Relaxed structures from a DFT study of the gas-phase ligand exchange SnCl2 + BH3 → SnHCl + BH2Cl

They can include metastable forms and fragments. Learned potentials proposed many of the starting structures.

An intermediate (1 B, 2 Cl, 3 H and 1 Sn atoms, singlet), relaxed in ωB97X-D3(BJ):
7
pbc="F F F"
Sn -0.306 1.832 0.242
Cl 0.894 -0.018 1.447
Cl 1.282 2.018 -1.478
B -0.28 -0.91 0.143
H -0.927 0.039 -0.434
H 0.42 -1.415 -0.684
H -1.083 -1.546 0.763
